Relaxed point defects in Sn3ZnO7 (P-1)

Each is one defect in a periodic cell, named by the atoms that it adds and removes. Nearby atoms may have rearranged, and its site needn't be the most stable one. Unless it was free, the lattice is the bulk crystal's, which may come from another functional.

O in place of one Zn atom (O57Sn24Zn7, charge -1, atomic moments summing to 0.9 μB), loosely relaxed in r2SCAN:
88
Lattice="-6.4572 4.1231 -6.3928 7.4162 -2.7265 -6.4788 -9.4581 -7.063 0.0026" pbc="T T T"
O -1.154 -0.092 -12.152
Sn -7.573 -4.675 -12.02
Sn -2.871 -1.124 -11.961
O -4.582 -2.32 -11.868
O -1.743 -2.687 -11.19
O -5.889 -4.882 -10.748
Zn -0.708 0.76 -10.468
O -8.534 -5.359 -10.345
Sn -5.712 -2.788 -10.236
Sn 0.136 -2.711 -10.234
O -3.116 -0.542 -9.96
O 2.796 -0.504 -9.992
O -0.327 -0.902 -9.34
O -6.353 -1.218 -9.203
Sn -7.039 -5.772 -9.073
O -4.207 -3.202 -8.975
Sn -3.346 1.246 -9.01
O -10.002 -3.219 -8.939
O 1.603 -3.097 -8.934
Zn -8.311 -2.219 -8.851
Zn -2.568 -2.213 -8.867
Zn 3.292 -2.198 -8.944
O -12.66 -3.712 -8.552
O -1.031 -3.588 -8.598
O -6.866 -3.765 -8.535
O -5.172 -5.763 -8.103
O -1.512 1.283 -8.082
O -7.488 1.207 -7.938
O -2.309 -6.171 -7.48
O -4.555 0.809 -7.454
Sn -4.016 -7.325 -7.422
O -8.137 -6.248 -7.425
Sn -6.3 -0.376 -7.384
Sn -0.427 -0.334 -7.35
Sn -10.983 -3.858 -7.266
Sn -5.184 -3.838 -7.291
Sn 0.624 -3.792 -7.263
O -2.209 -1.266 -7.165
O 3.704 -1.272 -7.238
O -8.037 -1.37 -7.081
O -2.911 -8.839 -6.637
O -10.957 -1.916 -6.571
O -5.135 -1.867 -6.605
O 0.722 -1.817 -6.608
O -3.394 -3.791 -6.28
O -9.223 -3.851 -6.226
O 2.428 -3.723 -6.238
O -5.602 3.161 -6.241
O -0.456 -4.518 -5.836
O -12.173 -4.412 -5.743
O -6.324 -4.359 -5.711
Sn 2.556 -1.746 -5.708
Sn -3.362 -1.817 -5.593
O -3.964 -6.49 -5.473
Sn -8.064 -5.352 -5.505
Sn -2.213 -5.278 -5.508
Sn -9.172 -1.876 -5.547
Sn -4.466 1.661 -5.498
O -6.194 0.481 -5.41
O -0.345 0.539 -5.43
O -6.899 -6.947 -4.811
O -1.134 -6.936 -4.781
O -3.349 0.109 -4.763
O -1.736 -1.947 -4.352
O -7.493 -2.064 -4.278
O 4.148 -1.99 -4.322
Zn -11.763 -3.535 -4.025
Zn -5.921 -3.462 -4.006
O 0.489 -3.081 -3.893
O -10.131 -2.548 -3.879
O -4.313 -2.46 -3.89
O 1.556 -2.26 -3.876
Sn -5.036 -6.919 -3.81
Sn -1.449 0.049 -3.797
O -2.566 -4.77 -3.562
O -8.242 -4.787 -3.533
O -11.311 -5.19 -2.921
O -5.538 -5.158 -2.908
Sn -2.728 -2.932 -2.724
Sn -8.622 -2.966 -2.625
O 0.052 -0.346 -2.521
Zn -7.766 -6.416 -2.4
O -2.597 -0.811 -2.137
O -6.731 -2.96 -1.738
O -3.902 -3.344 -1.038
Sn -5.626 -4.524 -0.946
Sn -0.947 -1.002 -0.852
O -7.369 -5.531 -0.697

O in place of one Sn atom (O57Sn23Zn8, charge -6), loosely relaxed in r2SCAN:
88
Lattice="-6.4572 4.1231 -6.3928 7.4162 -2.7265 -6.4788 -9.4581 -7.063 0.0026" pbc="T T T"
O -1.092 -0.02 -12.148
Sn -7.836 -4.326 -11.941
Sn -2.823 -1.078 -11.93
O -4.5 -2.311 -11.811
O -1.643 -2.666 -11.337
O -7.4 -2.675 -10.866
O -5.932 -4.871 -10.796
Zn -0.783 0.868 -10.418
O -8.558 -5.316 -10.267
Sn 0.149 -2.651 -10.233
Sn -5.579 -2.849 -10.124
O 2.743 -0.531 -9.971
O -2.949 -0.525 -9.934
O -0.245 -0.836 -9.355
O -5.901 -0.978 -9.249
Sn -6.979 -5.727 -9.132
Zn -8.369 -2.214 -9.103
Sn -3.516 1.309 -9.072
O 1.688 -3.049 -8.992
O -4.102 -3.261 -8.891
O -10.106 -3.094 -8.938
Zn 3.392 -2.081 -8.822
Zn -2.571 -2.182 -8.722
O -0.987 -3.501 -8.629
O -5.052 -5.817 -8.425
O -12.815 -3.761 -8.408
O -6.702 -3.761 -8.438
O -1.549 1.315 -8.137
O -7.388 1.195 -7.888
O -2.332 -6.172 -7.588
O -8.079 -6.181 -7.436
Sn -0.389 -0.24 -7.385
O -4.528 0.821 -7.389
Sn -11.084 -3.822 -7.312
Sn 0.731 -3.75 -7.339
Sn -6.24 -0.429 -7.331
Sn -3.986 -7.223 -7.218
O -7.99 -1.446 -7.211
O -2.682 -8.846 -7.089
Sn -5.06 -4.047 -7.103
O -2.133 -1.191 -7.117
O 3.716 -1.248 -7.086
O 0.764 -1.752 -6.677
O -10.954 -1.882 -6.584
O -5.097 -1.877 -6.572
O 2.577 -3.679 -6.357
O -9.301 -3.874 -6.276
O -3.272 -3.705 -6.31
O -5.58 3.228 -6.107
O -4.962 -5.839 -5.95
O -0.278 -4.497 -5.912
O -12.109 -4.423 -5.667
O -6.6 -3.977 -5.69
Sn -9.106 -1.906 -5.631
Sn -3.293 -1.879 -5.574
Sn 2.479 -1.749 -5.563
Sn -8.055 -5.316 -5.48
Sn -4.427 1.698 -5.464
O -6.164 0.493 -5.392
O -0.326 0.561 -5.443
O -3.331 -7.508 -5.238
O -3.3 0.07 -4.781
O -7.005 -6.934 -4.661
O -7.497 -1.976 -4.267
O -1.619 -1.976 -4.319
Zn -0.336 -3.805 -4.186
O 4.095 -1.929 -4.244
Sn -4.85 -6.763 -4.123
O 1.453 -2.614 -4.007
O -10.104 -2.509 -3.969
Zn -11.734 -3.537 -3.917
Zn -5.942 -3.4 -3.938
O -4.285 -2.453 -3.851
Sn -1.408 0.043 -3.784
O -8.294 -4.762 -3.507
O -2.155 -4.531 -3.43
O -11.421 -5.298 -2.888
O -5.495 -5.143 -2.923
Sn -8.664 -2.911 -2.613
Sn -2.757 -2.872 -2.61
O 0.15 -0.5 -2.635
Zn -7.759 -6.41 -2.362
O -2.542 -0.847 -2.098
O -6.681 -2.936 -1.833
O -3.916 -3.333 -0.99
Sn -5.659 -4.505 -0.91
Sn -0.797 -1.022 -0.85
O -7.411 -5.441 -0.634

O in place of one Sn atom (O57Sn23Zn8, charge -5, atomic moments summing to 0.9 μB), loosely relaxed in r2SCAN:
88
Lattice="-6.4572 4.1231 -6.3928 7.4162 -2.7265 -6.4788 -9.4581 -7.063 0.0026" pbc="T T T"
O -1.082 -0.052 -12.144
Sn -7.738 -4.39 -11.962
Sn -2.82 -1.086 -11.933
O -4.503 -2.309 -11.824
O -1.645 -2.678 -11.321
O -7.424 -2.703 -10.918
O -5.911 -4.887 -10.772
Zn -0.771 0.82 -10.411
O -8.58 -5.283 -10.302
Sn -5.601 -2.813 -10.15
Sn 0.156 -2.675 -10.241
O 2.753 -0.494 -9.964
O -2.947 -0.539 -9.939
O -0.239 -0.856 -9.353
O -5.904 -0.967 -9.259
Sn -7.01 -5.694 -9.12
Zn -8.381 -2.195 -9.123
Sn -3.506 1.284 -9.076
O 1.697 -3.061 -9
O -4.107 -3.254 -8.947
O -10.079 -3.116 -8.907
Zn 3.379 -2.071 -8.819
Zn -2.56 -2.199 -8.728
O -0.979 -3.524 -8.645
O -12.745 -3.71 -8.507
O -6.721 -3.72 -8.467
O -5.101 -5.791 -8.31
O -1.556 1.315 -8.135
O -7.38 1.208 -7.907
O -2.337 -6.207 -7.593
O -8.112 -6.171 -7.447
Sn -0.4 -0.255 -7.386
O -4.529 0.841 -7.393
Sn -11.062 -3.835 -7.29
Sn 0.732 -3.764 -7.347
Sn -6.249 -0.419 -7.339
Sn -3.999 -7.237 -7.238
Sn -5.031 -3.978 -7.17
O -7.994 -1.436 -7.209
O -2.152 -1.177 -7.131
O 3.697 -1.213 -7.083
O -2.746 -8.858 -6.947
O 0.759 -1.761 -6.686
O -10.961 -1.89 -6.574
O -5.107 -1.874 -6.573
O -3.234 -3.669 -6.398
O 2.585 -3.685 -6.366
O -9.276 -3.865 -6.265
O -5.554 3.236 -6.131
O -0.267 -4.499 -5.904
O -4.806 -5.801 -5.758
O -12.118 -4.421 -5.677
O -6.503 -4.129 -5.72
Sn -9.117 -1.893 -5.629
Sn -3.286 -1.874 -5.578
Sn 2.468 -1.772 -5.573
Sn -8.082 -5.328 -5.487
Sn -4.431 1.694 -5.455
O -6.164 0.499 -5.398
O -0.344 0.56 -5.441
O -3.441 -7.383 -5.208
O -3.31 0.076 -4.768
O -7.011 -6.946 -4.706
O -7.483 -2.019 -4.296
O -1.617 -1.959 -4.319
O 4.101 -1.972 -4.266
Zn -0.336 -3.778 -4.191
Sn -4.976 -6.85 -3.96
Zn -5.935 -3.429 -3.959
O 1.453 -2.593 -3.992
O -10.106 -2.522 -3.962
Zn -11.746 -3.527 -3.916
O -4.279 -2.477 -3.875
Sn -1.424 0.057 -3.776
O -8.28 -4.763 -3.524
O -2.139 -4.518 -3.442
O -11.425 -5.27 -2.871
O -5.519 -5.145 -2.893
Sn -8.663 -2.923 -2.613
Sn -2.756 -2.868 -2.616
O 0.131 -0.435 -2.597
Zn -7.765 -6.382 -2.363
O -2.544 -0.834 -2.094
O -6.685 -2.946 -1.833
O -3.904 -3.337 -0.993
Sn -5.647 -4.498 -0.909
Sn -0.807 -1.025 -0.838
O -7.394 -5.456 -0.645
